Relaxed structures from a DFT study of Hg on Hf's site in HfO2 (P21/c)

They can include metastable forms and reference structures, such as a clean host or a free molecule. Learned potentials proposed many of the starting structures, and made any amorphous part.

A periodic cell (Hf47HgO96), relaxed in HSE06:
144
Lattice="-4.2463 10.3485 -5.2284 4.2463 10.3485 5.2284 11.134 -5.1742 -5.2284" pbc="T T T"
Hf 7.774 7.54 -8.903
O 6.095 6.533 -8.079
O 6.587 3.813 -7.848
O 6.672 9.128 -7.734
O 8.527 1.729 -7.04
O 3.393 6.886 -7.044
O 8.492 7.061 -6.999
Hf 5.101 2.807 -6.76
Hf -0.019 7.972 -6.758
Hf 5.133 7.952 -6.776
Hf 7.361 0.232 -6.32
Hg 7.386 5.299 -6.341
Hf 2.215 5.389 -6.316
Hf 2.194 10.55 -6.319
Hf 7.342 10.589 -6.329
O 9.064 -0.881 -6.021
O 3.915 4.303 -6.014
O -1.209 9.439 -5.995
O 3.907 9.462 -6.019
O 9.084 9.544 -6.048
O 9.223 4.285 -5.869
O 10.912 -3.856 -5.375
O 5.755 1.27 -5.368
O 10.907 1.331 -5.338
O 0.645 6.507 -5.348
O 10.877 6.5 -5.309
O 0.63 11.686 -5.336
O 5.753 11.693 -5.341
O 10.9 11.688 -5.336
O 5.732 6.599 -5.212
O 6.138 3.732 -5.052
O 1.117 9.019 -5.104
O 6.237 9.09 -5.141
O 8.089 0.882 -4.446
O 2.955 6.05 -4.42
O -2.169 11.227 -4.42
O 2.94 11.245 -4.434
O 8.074 11.239 -4.433
Hf 9.786 10.147 -4.158
Hf 4.624 10.168 -4.164
Hf 9.801 -0.216 -4.136
Hf 9.907 4.886 -4.058
Hf 4.687 4.96 -4.141
Hf -0.467 10.13 -4.125
Hf 9.797 15.312 -4.135
Hf 6.891 2.344 -3.703
Hf 12.061 2.352 -3.692
Hf 1.776 7.543 -3.702
Hf 12.059 7.553 -3.712
Hf 6.756 7.695 -3.735
Hf 1.755 12.729 -3.682
Hf 6.883 12.729 -3.699
Hf 12.011 12.738 -3.698
O 7.983 6.006 -3.465
O 8.577 -1.667 -3.398
O 8.633 3.423 -3.403
O 3.473 3.468 -3.407
O 3.504 8.633 -3.401
O 8.601 8.615 -3.438
O -1.654 8.665 -3.365
O -1.619 13.813 -3.429
O 3.451 13.868 -3.396
O 8.531 13.856 -3.398
O 5.316 1.233 -2.738
O 10.463 1.269 -2.726
O 0.216 6.424 -2.729
O 10.525 6.434 -2.719
O 0.195 11.607 -2.711
O 5.31 11.594 -2.726
O 10.461 11.568 -2.733
O 5.326 16.777 -2.745
O 5.363 6.448 -2.638
O 5.79 -1.266 -2.506
O 0.694 3.909 -2.498
O 5.779 3.891 -2.485
O 10.944 3.91 -2.483
O 0.684 9.092 -2.485
O 5.813 9.075 -2.502
O 10.941 9.082 -2.498
O 0.688 14.277 -2.502
O 5.784 14.263 -2.498
O 7.887 6.561 -2.127
O 2.551 17.177 -1.872
O 2.523 1.682 -1.838
O 7.633 1.685 -1.811
O 12.783 1.731 -1.81
O 2.511 6.885 -1.801
O 12.798 6.885 -1.817
O 7.647 12.024 -1.831
O 2.518 12.056 -1.825
Hf 9.466 8.003 -1.555
Hf -0.876 2.8 -1.519
Hf 4.204 2.782 -1.535
Hf 9.336 2.785 -1.521
Hf -0.883 7.978 -1.508
Hf 4.202 7.967 -1.502
Hf -0.911 13.157 -1.522
Hf 4.226 13.161 -1.526
Hf 1.33 0.206 -1.084
Hf 6.386 5.299 -1.064
Hf 1.33 5.373 -1.086
Hf 11.613 5.399 -1.074
Hf 1.324 10.568 -1.079
Hf 6.461 10.566 -1.086
Hf 1.333 15.736 -1.076
O 8.123 4.24 -0.774
O 3.058 4.296 -0.797
O 13.304 4.292 -0.793
O 8.121 9.332 -0.805
O 3.052 9.49 -0.803
O 3.035 14.628 -0.777
O 4.875 6.492 -0.087
O 10.011 6.517 -0.142
O 4.901 11.679 -0.123
O 0.242 3.843 0.12
O 5.371 3.857 0.118
O 10.464 3.86 0.111
O 5.356 9.01 0.105
O 10.497 9.011 0.096
O 0.239 14.199 0.127
O 5.359 14.191 0.112
O 0.252 19.37 0.084
O 0.349 9.017 0.174
O 7.275 6.181 0.628
O 2.082 6.04 0.803
O 12.313 6.059 0.788
O 2.098 11.246 0.786
O 7.222 11.223 0.762
O 2.097 16.422 0.784
Hf 3.784 4.96 1.108
Hf 8.916 4.969 1.065
Hf 3.8 10.138 1.084
Hf 8.921 10.113 1.071
Hf 3.796 15.314 1.087
Hf 11.152 7.547 1.533
Hf 6.02 7.552 1.522
Hf 6.022 12.719 1.515
O 2.634 8.64 1.819
O 7.71 8.669 1.843
O 2.618 13.831 1.829
O 4.454 6.437 2.51
O 4.454 11.605 2.483
O 4.944 9.093 2.718
Hf 3.372 7.985 3.704

A periodic cell (Hf47HgO96, charge -1, net moment 1 μB), relaxed in HSE06:
144
Lattice="-4.2463 10.3485 -5.2284 4.2463 10.3485 5.2284 11.134 -5.1742 -5.2284" pbc="T T T"
Hf 7.783 7.538 -8.923
O 6.19 6.437 -7.965
O 6.678 3.936 -7.735
O 6.68 9.093 -7.733
O 8.527 1.704 -7.055
O 8.499 6.88 -7.052
O 3.397 6.886 -7.046
Hf 5.114 2.806 -6.766
Hf -0.019 7.981 -6.756
Hf 5.115 7.976 -6.76
Hf 7.331 0.242 -6.303
Hf 2.219 5.39 -6.319
Hf 7.338 5.383 -6.311
Hf 2.215 10.565 -6.318
Hf 7.339 10.558 -6.314
O 9.048 -0.882 -6.025
O 3.927 4.304 -6.031
O 9.019 4.259 -6.017
O -1.195 9.471 -6.023
O 3.931 9.477 -6.034
O 9.028 9.453 -6.019
O 10.79 6.392 -5.471
O 0.648 11.678 -5.357
O 10.907 -3.845 -5.338
O 5.765 1.339 -5.343
O 10.896 1.313 -5.347
O 0.653 6.521 -5.345
O 5.759 6.504 -5.347
O 5.763 11.685 -5.343
O 10.896 11.684 -5.344
O 6.234 3.843 -5.115
O 1.122 9.024 -5.111
O 6.237 9.015 -5.119
O 8.087 0.886 -4.413
O 2.951 6.048 -4.429
O 8.072 6.042 -4.427
O -2.165 11.225 -4.432
O 2.958 11.221 -4.431
O 8.072 11.231 -4.428
Hf 9.833 4.996 -4.155
Hf 9.791 15.312 -4.151
Hf 9.796 -0.214 -4.143
Hf 4.668 4.958 -4.144
Hf -0.448 10.136 -4.136
Hf 4.676 10.136 -4.144
Hf 9.78 10.131 -4.124
Hf 6.909 2.389 -3.698
Hf 12.028 2.365 -3.704
Hf 6.896 7.539 -3.704
Hf 1.784 7.563 -3.695
Hf 1.774 12.718 -3.704
Hf 6.892 12.723 -3.699
Hf 12.023 12.726 -3.708
Hg 12.09 7.662 -3.629
O 8.61 -1.706 -3.411
O 3.497 3.458 -3.415
O 8.619 3.477 -3.407
O -1.639 8.646 -3.409
O 3.505 8.627 -3.43
O 8.585 8.633 -3.413
O -1.641 13.805 -3.41
O 3.492 13.812 -3.41
O 8.595 13.833 -3.412
O 0.212 11.615 -2.768
O 5.337 1.258 -2.733
O 10.45 1.253 -2.73
O 0.213 6.44 -2.729
O 5.321 6.42 -2.733
O 5.325 11.608 -2.729
O 10.442 11.677 -2.75
O 5.325 16.779 -2.718
O 10.375 6.393 -2.647
O 5.799 -1.255 -2.487
O 0.751 3.93 -2.477
O 5.809 3.919 -2.498
O 10.949 3.901 -2.508
O 0.677 9.089 -2.501
O 5.806 9.099 -2.506
O 0.681 14.257 -2.502
O 5.803 14.269 -2.502
O 10.772 9.244 -2.41
O 2.528 1.703 -1.816
O 7.642 1.72 -1.81
O 12.766 1.701 -1.81
O 2.531 6.885 -1.819
O 7.612 6.898 -1.804
O 2.519 12.066 -1.817
O 7.643 12.06 -1.82
O 2.516 17.232 -1.808
O 12.818 6.862 -1.73
Hf -0.832 2.829 -1.499
Hf 4.237 2.799 -1.53
Hf 9.357 2.807 -1.54
Hf -0.897 7.981 -1.521
Hf 4.255 7.972 -1.528
Hf 9.348 7.984 -1.519
Hf -0.896 13.122 -1.514
Hf 4.225 13.153 -1.522
Hf 1.335 0.209 -1.091
Hf 1.356 5.402 -1.084
Hf 6.458 5.389 -1.083
Hf 11.541 5.373 -1.092
Hf 1.34 10.569 -1.067
Hf 6.456 10.563 -1.081
Hf 1.322 15.725 -1.084
O 3.063 4.295 -0.793
O 8.176 4.302 -0.793
O 13.291 4.293 -0.806
O 3.08 9.449 -0.838
O 8.157 9.473 -0.777
O 3.056 14.659 -0.799
O 4.887 6.499 -0.108
O 10 6.511 -0.084
O 4.892 11.685 -0.113
O 0.244 3.842 0.118
O 5.37 3.839 0.116
O 10.488 3.85 0.108
O 0.229 8.979 0.108
O 5.385 9.007 0.109
O 10.483 9.02 0.15
O 0.183 14.218 0.077
O 5.377 14.201 0.11
O 0.231 19.372 0.115
O 2.078 6.034 0.806
O 7.198 6.049 0.808
O 12.328 6.063 0.78
O 2.081 11.071 0.768
O 7.205 11.235 0.8
O 2.076 16.391 0.802
Hf 3.797 4.945 1.097
Hf 8.912 4.965 1.094
Hf 3.774 10.127 1.072
Hf 8.916 10.135 1.092
Hf 3.828 15.357 1.066
Hf 6.011 7.547 1.535
Hf 11.14 7.55 1.529
Hf 6.015 12.722 1.53
O 2.638 8.579 1.804
O 7.731 8.64 1.824
O 2.798 13.827 1.855
O 4.452 6.415 2.506
O 4.465 11.598 2.509
O 4.93 9.078 2.742
Hf 3.346 7.973 3.701

A periodic cell (Hf47HgO96, charge -2), relaxed in HSE06:
144
Lattice="-4.2463 10.3485 -5.2284 4.2463 10.3485 5.2284 11.134 -5.1742 -5.2284" pbc="T T T"
Hf 7.773 7.539 -8.932
O 6.187 6.439 -7.958
O 6.678 3.938 -7.733
O 6.673 9.095 -7.735
O 8.521 1.711 -7.053
O 8.501 6.876 -7.061
O 3.381 6.914 -7.014
Hf 5.116 2.801 -6.767
Hf -0.014 7.982 -6.752
Hf 5.113 7.975 -6.758
Hf 7.327 0.229 -6.318
Hf 2.215 5.393 -6.314
Hf 7.345 5.385 -6.309
Hf 2.22 10.57 -6.322
Hf 7.327 10.561 -6.318
O 9.051 -0.846 -6.022
O 3.936 4.314 -6.043
O 9.019 4.26 -6.015
O 8.975 9.428 -6.022
O -1.19 9.475 -6.023
O 3.938 9.491 -6.044
O 10.783 6.4 -5.483
O 0.653 11.682 -5.362
O 10.919 -3.856 -5.318
O 5.766 1.336 -5.348
O 10.896 1.318 -5.342
O 0.666 6.535 -5.343
O 5.76 6.503 -5.346
O 5.755 11.682 -5.342
O 10.889 11.713 -5.343
O 6.239 3.839 -5.116
O 1.129 9.031 -5.109
O 6.227 9.012 -5.115
O 8.081 0.885 -4.41
O 2.95 6.034 -4.418
O 8.067 6.041 -4.424
O -2.149 11.237 -4.435
O 2.957 11.215 -4.427
O 8.066 11.227 -4.431
Hf 9.795 -0.214 -4.147
Hf 4.673 4.955 -4.147
Hf 9.838 5.002 -4.133
Hf -0.445 10.138 -4.139
Hf 4.675 10.136 -4.142
Hf 9.783 10.127 -4.143
Hf 9.789 15.309 -4.141
Hg 12.064 7.618 -3.76
Hf 6.917 2.388 -3.698
Hf 12.031 2.366 -3.703
Hf 6.898 7.543 -3.701
Hf 1.778 7.553 -3.697
Hf 1.777 12.723 -3.708
Hf 6.893 12.722 -3.7
Hf 12.026 12.726 -3.712
O 8.617 -1.723 -3.423
O 3.513 3.443 -3.429
O 8.627 3.479 -3.405
O 3.505 8.618 -3.439
O 8.588 8.63 -3.419
O -1.635 8.65 -3.408
O -1.644 13.813 -3.418
O 3.502 13.805 -3.415
O 8.614 13.798 -3.414
O 0.218 11.614 -2.773
O 10.445 11.666 -2.751
O 5.346 1.258 -2.738
O 10.448 1.256 -2.73
O 0.205 6.438 -2.722
O 5.319 6.419 -2.736
O 5.325 11.606 -2.726
O 5.32 16.776 -2.709
O 10.296 6.342 -2.604
O 5.802 -1.252 -2.492
O 0.805 3.927 -2.475
O 5.815 3.923 -2.503
O 10.974 3.894 -2.505
O 0.68 9.086 -2.501
O 5.802 9.1 -2.506
O 0.692 14.256 -2.536
O 5.807 14.27 -2.498
O 10.796 9.222 -2.442
O 2.538 1.699 -1.818
O 7.645 1.732 -1.804
O 12.772 1.693 -1.814
O 2.527 6.881 -1.819
O 7.597 6.919 -1.793
O 2.516 12.069 -1.811
O 7.639 12.063 -1.811
O 2.52 17.248 -1.81
O 12.806 6.872 -1.602
Hf -0.911 2.804 -1.514
Hf 4.242 2.799 -1.538
Hf 9.373 2.82 -1.535
Hf -0.9 7.981 -1.518
Hf 4.25 7.967 -1.533
Hf 9.374 7.966 -1.536
Hf -0.902 13.144 -1.534
Hf 4.227 13.156 -1.52
Hf 1.333 0.215 -1.084
Hf 1.345 5.384 -1.087
Hf 6.465 5.393 -1.085
Hf 11.577 5.413 -1.086
Hf 1.339 10.562 -1.076
Hf 6.462 10.56 -1.076
Hf 1.317 15.727 -1.087
O 3.075 4.298 -0.8
O 8.181 4.311 -0.797
O 13.299 4.277 -0.788
O 3.085 9.454 -0.848
O 8.167 9.475 -0.787
O 3.057 14.662 -0.808
O 4.889 6.499 -0.11
O 10.004 6.521 -0.06
O 4.889 11.685 -0.109
O 0.139 14.303 -0.015
O 0.231 3.839 0.117
O 5.379 3.838 0.103
O 10.48 3.836 0.116
O 0.232 8.983 0.106
O 5.386 9.004 0.109
O 10.492 9.02 0.138
O 5.379 14.199 0.105
O 0.25 19.379 0.118
O 2.08 6.03 0.804
O 7.198 6.041 0.813
O 2.076 11.042 0.774
O 7.202 11.227 0.804
O 2.075 16.402 0.793
O 12.284 5.99 0.877
Hf 3.802 4.949 1.085
Hf 8.926 4.965 1.093
Hf 3.785 10.123 1.074
Hf 8.919 10.134 1.081
Hf 3.818 15.328 1.089
Hf 6.02 7.546 1.537
Hf 11.14 7.543 1.535
Hf 6.006 12.73 1.542
O 2.648 8.572 1.798
O 7.74 8.637 1.817
O 2.812 13.852 1.867
O 4.457 6.412 2.504
O 4.462 11.589 2.514
O 4.935 9.078 2.741
Hf 3.349 7.978 3.705

A periodic cell (Hf47HgO96), relaxed in DD-r2SCAN (22% exact exchange):
144
Lattice="-4.2408 10.328 -5.2028 4.2408 10.328 5.2028 11.0645 -5.164 -5.2028" pbc="T T T"
Hf 7.707 7.527 -8.852
O 6.037 6.512 -8.025
O 6.535 3.808 -7.805
O 6.62 9.111 -7.699
O 8.447 1.748 -6.979
O 3.34 6.891 -6.988
O 8.409 7.073 -6.935
Hf 5.058 2.796 -6.722
Hf 5.087 7.932 -6.737
Hf -0.037 7.953 -6.719
Hf 7.304 0.228 -6.285
Hg 7.331 5.287 -6.304
Hf 2.183 5.374 -6.282
Hf 2.162 10.525 -6.284
Hf 7.286 10.563 -6.296
O 9.017 -0.857 -6.009
O 3.891 4.312 -5.999
O -1.209 9.439 -5.976
O 3.881 9.461 -6.002
O 9.04 9.551 -6.038
O 9.177 4.3 -5.856
O 10.835 -3.848 -5.337
O 5.703 1.268 -5.333
O 10.83 1.329 -5.302
O 0.619 6.494 -5.312
O 10.803 6.489 -5.274
O 0.604 11.663 -5.301
O 5.701 11.67 -5.307
O 10.824 11.667 -5.301
O 5.682 6.584 -5.182
O 1.102 8.997 -5.08
O 6.196 9.068 -5.119
O 6.101 3.724 -5.028
O 8.02 0.859 -4.402
O 2.913 6.018 -4.377
O -2.187 11.183 -4.373
O 2.898 11.201 -4.389
O 8.005 11.191 -4.39
Hf 9.742 -0.213 -4.112
Hf 4.653 4.952 -4.117
Hf -0.475 10.112 -4.1
Hf 4.591 10.147 -4.138
Hf 9.727 10.13 -4.135
Hf 9.738 15.284 -4.11
Hf 9.845 4.881 -4.038
Hf 6.842 2.341 -3.682
Hf 11.988 2.35 -3.67
Hf 1.753 7.53 -3.68
Hf 11.987 7.539 -3.69
Hf 6.716 7.676 -3.72
Hf 1.732 12.705 -3.66
Hf 6.835 12.704 -3.679
Hf 11.94 12.715 -3.675
O 8.537 -1.685 -3.396
O 3.458 3.442 -3.402
O 8.59 3.4 -3.402
O 7.918 5.972 -3.424
O -1.643 8.626 -3.36
O 3.489 8.595 -3.397
O 8.564 8.574 -3.443
O -1.605 13.757 -3.427
O 3.436 13.821 -3.392
O 8.493 13.803 -3.399
O 5.273 1.227 -2.715
O 10.395 1.264 -2.704
O 0.198 6.408 -2.706
O 10.458 6.417 -2.699
O 10.393 11.543 -2.711
O 0.178 11.581 -2.688
O 5.266 11.567 -2.704
O 5.284 16.74 -2.722
O 5.321 6.433 -2.622
O 5.76 -1.262 -2.495
O 0.688 3.903 -2.486
O 5.747 3.882 -2.473
O 10.888 3.903 -2.473
O 0.68 9.074 -2.475
O 5.784 9.056 -2.492
O 10.885 9.066 -2.488
O 5.754 14.235 -2.488
O 0.682 14.25 -2.488
O 7.83 6.565 -2.099
O 2.49 1.697 -1.806
O 7.575 1.701 -1.782
O 12.696 1.752 -1.777
O 2.477 6.89 -1.768
O 12.712 6.894 -1.784
O 7.589 12.015 -1.803
O 2.484 12.051 -1.793
O 2.518 17.16 -1.84
Hf -0.875 2.789 -1.507
Hf 4.18 2.772 -1.522
Hf 9.288 2.776 -1.512
Hf 4.177 7.946 -1.49
Hf -0.882 7.958 -1.495
Hf 9.418 7.982 -1.546
Hf -0.912 13.125 -1.508
Hf 4.201 13.131 -1.514
Hf 1.317 0.202 -1.073
Hf 6.352 5.287 -1.061
Hf 1.317 5.358 -1.076
Hf 11.55 5.383 -1.065
Hf 1.312 10.543 -1.071
Hf 6.421 10.54 -1.078
Hf 1.319 15.7 -1.066
O 3.053 4.307 -0.806
O 8.094 4.25 -0.785
O 13.252 4.306 -0.806
O 8.085 9.322 -0.813
O 3.05 9.49 -0.814
O 3.031 14.618 -0.786
O 4.844 6.479 -0.08
O 9.955 6.505 -0.134
O 4.868 11.656 -0.113
O 0.245 3.83 0.12
O 5.349 3.844 0.118
O 10.419 3.849 0.108
O 5.335 8.988 0.104
O 10.451 8.991 0.094
O 0.243 14.167 0.125
O 5.339 14.159 0.111
O 0.255 19.327 0.086
O 0.351 8.994 0.171
O 7.23 6.153 0.644
O 2.056 6.002 0.825
O 12.239 6.024 0.806
O 2.074 11.199 0.807
O 7.175 11.181 0.778
O 2.072 16.366 0.806
Hf 3.768 4.949 1.108
Hf 8.877 4.96 1.063
Hf 3.785 10.119 1.084
Hf 8.881 10.094 1.071
Hf 3.781 15.285 1.087
Hf 5.991 7.538 1.519
Hf 11.099 7.534 1.528
Hf 5.994 12.696 1.512
O 2.641 8.598 1.794
O 7.688 8.634 1.825
O 2.625 13.779 1.805
O 4.431 6.421 2.507
O 4.432 11.579 2.481
O 4.931 9.077 2.705
Hf 3.366 7.965 3.691

A periodic cell (Hf47HgO96, charge -1, net moment 1 μB), relaxed in DD-r2SCAN (22% exact exchange):
144
Lattice="-4.2408 10.328 -5.2028 4.2408 10.328 5.2028 11.0645 -5.164 -5.2028" pbc="T T T"
Hf 7.718 7.527 -8.879
O 6.131 6.42 -7.921
O 6.63 3.929 -7.703
O 6.631 9.076 -7.701
O 8.449 1.722 -7.002
O 3.346 6.892 -6.993
O 8.423 6.888 -6.998
Hf 5.07 2.798 -6.732
Hf -0.038 7.961 -6.721
Hf 5.071 7.957 -6.726
Hf 7.274 0.237 -6.274
Hf 2.187 5.376 -6.288
Hf 7.282 5.369 -6.281
Hf 2.184 10.54 -6.287
Hf 7.282 10.534 -6.284
O 9.002 -0.86 -6.017
O 3.905 4.317 -6.019
O 8.971 4.271 -6.007
O -1.191 9.475 -6.013
O 3.908 9.478 -6.022
O 8.978 9.455 -6.009
O 10.719 6.388 -5.431
O 10.831 -3.834 -5.307
O 5.714 1.337 -5.312
O 10.821 1.313 -5.315
O 0.627 6.51 -5.312
O 5.709 6.493 -5.315
O 0.622 11.656 -5.324
O 5.711 11.664 -5.311
O 10.82 11.665 -5.312
O 6.195 3.832 -5.096
O 1.108 9.003 -5.09
O 6.197 8.995 -5.098
O 8.019 0.862 -4.373
O 2.908 6.015 -4.387
O 8.005 6.009 -4.387
O -2.184 11.18 -4.391
O 2.916 11.176 -4.389
O 8.004 11.188 -4.388
Hf 9.738 -0.211 -4.123
Hf 4.634 4.952 -4.122
Hf 9.772 4.988 -4.133
Hf -0.456 10.12 -4.115
Hf 4.642 10.118 -4.122
Hf 9.723 10.114 -4.106
Hf 9.733 15.285 -4.131
Hf 6.862 2.386 -3.68
Hf 11.958 2.363 -3.686
Hf 6.85 7.528 -3.686
Hf 1.762 7.551 -3.677
Hf 1.753 12.695 -3.684
Hf 6.845 12.7 -3.681
Hf 11.952 12.703 -3.689
Hg 12.021 7.647 -3.615
O 8.573 -1.724 -3.413
O 3.485 3.43 -3.417
O 8.58 3.448 -3.408
O -1.624 8.605 -3.414
O 3.493 8.587 -3.431
O 8.549 8.594 -3.416
O -1.627 13.756 -3.412
O 3.48 13.762 -3.41
O 8.557 13.787 -3.414
O 10.384 1.247 -2.712
O 5.295 1.253 -2.714
O 0.197 6.425 -2.709
O 5.281 6.405 -2.713
O 0.196 11.59 -2.746
O 5.284 11.583 -2.709
O 10.377 11.65 -2.73
O 5.284 16.743 -2.7
O 10.312 6.375 -2.63
O 5.769 -1.251 -2.481
O 0.747 3.927 -2.471
O 5.779 3.913 -2.491
O 10.893 3.893 -2.501
O 0.672 9.075 -2.492
O 5.777 9.082 -2.498
O 0.678 14.231 -2.497
O 5.773 14.243 -2.494
O 10.722 9.223 -2.406
O 2.495 1.723 -1.787
O 7.583 1.736 -1.783
O 12.683 1.72 -1.782
O 2.497 6.895 -1.789
O 7.556 6.904 -1.777
O 2.485 12.064 -1.785
O 7.585 12.056 -1.792
O 2.483 17.22 -1.777
O 12.732 6.876 -1.702
Hf -0.828 2.822 -1.494
Hf 4.214 2.79 -1.522
Hf 9.307 2.796 -1.531
Hf -0.895 7.961 -1.514
Hf 4.231 7.954 -1.519
Hf 9.301 7.963 -1.514
Hf -0.894 13.094 -1.505
Hf 4.202 13.123 -1.512
Hf 1.324 0.205 -1.085
Hf 1.345 5.389 -1.077
Hf 6.422 5.375 -1.078
Hf 11.478 5.356 -1.089
Hf 1.328 10.545 -1.059
Hf 6.419 10.538 -1.075
Hf 1.31 15.689 -1.077
O 3.08 9.459 -0.854
O 3.062 4.309 -0.808
O 8.148 4.313 -0.807
O 13.238 4.307 -0.824
O 8.129 9.473 -0.791
O 3.054 14.651 -0.813
O 4.856 6.487 -0.102
O 9.944 6.499 -0.079
O 4.861 11.663 -0.106
O 0.251 3.833 0.112
O 5.351 3.828 0.11
O 10.443 3.84 0.103
O 0.233 8.959 0.102
O 5.365 8.986 0.105
O 10.439 8.999 0.142
O 0.187 14.191 0.068
O 5.357 14.17 0.105
O 0.236 19.332 0.109
O 2.055 5.999 0.822
O 7.15 6.015 0.824
O 12.257 6.033 0.79
O 2.052 11.019 0.793
O 7.157 11.19 0.816
O 2.051 16.332 0.822
Hf 3.784 4.939 1.092
Hf 8.873 4.957 1.09
Hf 3.761 10.11 1.069
Hf 8.877 10.117 1.087
Hf 3.812 15.327 1.064
Hf 5.985 7.535 1.528
Hf 11.088 7.538 1.521
Hf 5.989 12.699 1.521
O 2.649 8.535 1.773
O 7.714 8.601 1.797
O 2.81 13.765 1.822
O 4.431 6.399 2.5
O 4.445 11.572 2.503
O 4.92 9.063 2.723
Hf 3.342 7.953 3.683

A periodic cell (Hf47HgO96, charge -2), relaxed in DD-r2SCAN (22% exact exchange):
144
Lattice="-4.2408 10.328 -5.2028 4.2408 10.328 5.2028 11.0645 -5.164 -5.2028" pbc="T T T"
Hf 7.705 7.527 -8.887
O 6.125 6.422 -7.912
O 6.627 3.93 -7.701
O 6.621 9.078 -7.701
O 8.44 1.731 -6.998
O 3.326 6.922 -6.962
O 8.422 6.884 -7.007
Hf 5.07 2.792 -6.732
Hf -0.034 7.962 -6.718
Hf 5.067 7.955 -6.723
Hf 7.269 0.224 -6.288
Hf 2.182 5.379 -6.283
Hf 7.286 5.371 -6.278
Hf 2.187 10.544 -6.291
Hf 7.267 10.537 -6.286
O 9.007 -0.818 -6.018
O 3.912 4.327 -6.032
O 8.969 4.272 -6.005
O 8.926 9.433 -6.013
O -1.188 9.478 -6.013
O 3.915 9.494 -6.033
O 10.708 6.393 -5.445
O 10.841 -3.847 -5.287
O 5.713 1.334 -5.315
O 10.819 1.317 -5.309
O 0.638 6.522 -5.31
O 5.707 6.492 -5.313
O 0.626 11.66 -5.329
O 5.701 11.662 -5.309
O 10.811 11.69 -5.311
O 6.197 3.828 -5.096
O 1.113 9.009 -5.089
O 6.186 8.992 -5.094
O 8.01 0.859 -4.368
O 2.906 6.001 -4.377
O 7.998 6.007 -4.384
O -2.17 11.192 -4.392
O 2.912 11.17 -4.384
O 7.995 11.183 -4.389
Hf 9.734 -0.21 -4.126
Hf 4.637 4.949 -4.125
Hf 9.776 4.992 -4.112
Hf -0.455 10.12 -4.118
Hf 4.639 10.118 -4.12
Hf 9.723 10.111 -4.123
Hf 9.727 15.281 -4.12
Hf 6.867 2.385 -3.68
Hf 11.958 2.365 -3.685
Hf 1.754 7.54 -3.678
Hf 6.851 7.53 -3.682
Hg 11.993 7.606 -3.744
Hf 1.754 12.7 -3.688
Hf 6.844 12.7 -3.682
Hf 11.952 12.702 -3.692
O 8.579 -1.744 -3.428
O 3.497 3.415 -3.43
O 8.586 3.45 -3.406
O -1.623 8.608 -3.412
O 3.491 8.578 -3.44
O 8.55 8.592 -3.42
O 8.575 13.747 -3.417
O -1.633 13.762 -3.42
O 3.487 13.755 -3.414
O 0.2 11.589 -2.751
O 5.302 1.252 -2.718
O 10.379 1.251 -2.711
O 0.187 6.422 -2.702
O 5.277 6.404 -2.715
O 5.282 11.58 -2.705
O 10.377 11.638 -2.731
O 5.278 16.74 -2.69
O 10.234 6.326 -2.59
O 5.771 -1.249 -2.485
O 0.797 3.925 -2.467
O 5.782 3.917 -2.495
O 10.915 3.887 -2.497
O 0.673 9.072 -2.492
O 5.77 9.083 -2.497
O 0.685 14.23 -2.526
O 5.775 14.243 -2.491
O 10.744 9.202 -2.437
O 2.502 1.717 -1.788
O 7.584 1.748 -1.776
O 12.686 1.713 -1.784
O 2.491 6.891 -1.788
O 7.541 6.923 -1.766
O 2.48 12.067 -1.779
O 7.578 12.061 -1.781
O 2.484 17.236 -1.779
O 12.71 6.892 -1.564
Hf -0.914 2.793 -1.506
Hf 4.216 2.79 -1.529
Hf 9.321 2.81 -1.526
Hf 4.224 7.949 -1.523
Hf 9.325 7.947 -1.53
Hf -0.901 7.96 -1.51
Hf -0.903 13.115 -1.524
Hf 4.201 13.125 -1.509
Hf 1.319 0.21 -1.078
Hf 1.331 5.371 -1.08
Hf 6.427 5.379 -1.079
Hf 11.512 5.399 -1.081
Hf 1.325 10.538 -1.067
Hf 6.423 10.535 -1.07
Hf 1.305 15.692 -1.08
O 3.083 9.463 -0.863
O 3.07 4.312 -0.814
O 8.149 4.321 -0.808
O 13.245 4.294 -0.806
O 8.136 9.476 -0.801
O 3.054 14.655 -0.822
O 4.856 6.488 -0.103
O 9.945 6.509 -0.055
O 4.855 11.662 -0.1
O 0.14 14.271 -0.016
O 0.234 3.828 0.112
O 5.357 3.827 0.099
O 10.433 3.827 0.11
O 0.233 8.962 0.1
O 5.363 8.983 0.105
O 10.445 8.999 0.131
O 5.359 14.168 0.099
O 0.252 19.336 0.112
O 2.054 5.994 0.822
O 7.148 6.007 0.829
O 2.043 10.99 0.8
O 7.151 11.183 0.821
O 2.048 16.34 0.815
O 12.207 5.952 0.895
Hf 3.786 4.942 1.082
Hf 8.884 4.957 1.089
Hf 3.767 10.106 1.072
Hf 8.877 10.115 1.076
Hf 3.801 15.296 1.087
Hf 5.991 7.534 1.531
Hf 11.087 7.53 1.525
Hf 5.976 12.708 1.535
O 2.656 8.528 1.769
O 7.72 8.597 1.79
O 2.832 13.781 1.829
O 4.434 6.396 2.499
O 4.439 11.561 2.511
O 4.922 9.062 2.723
Hf 3.342 7.958 3.687
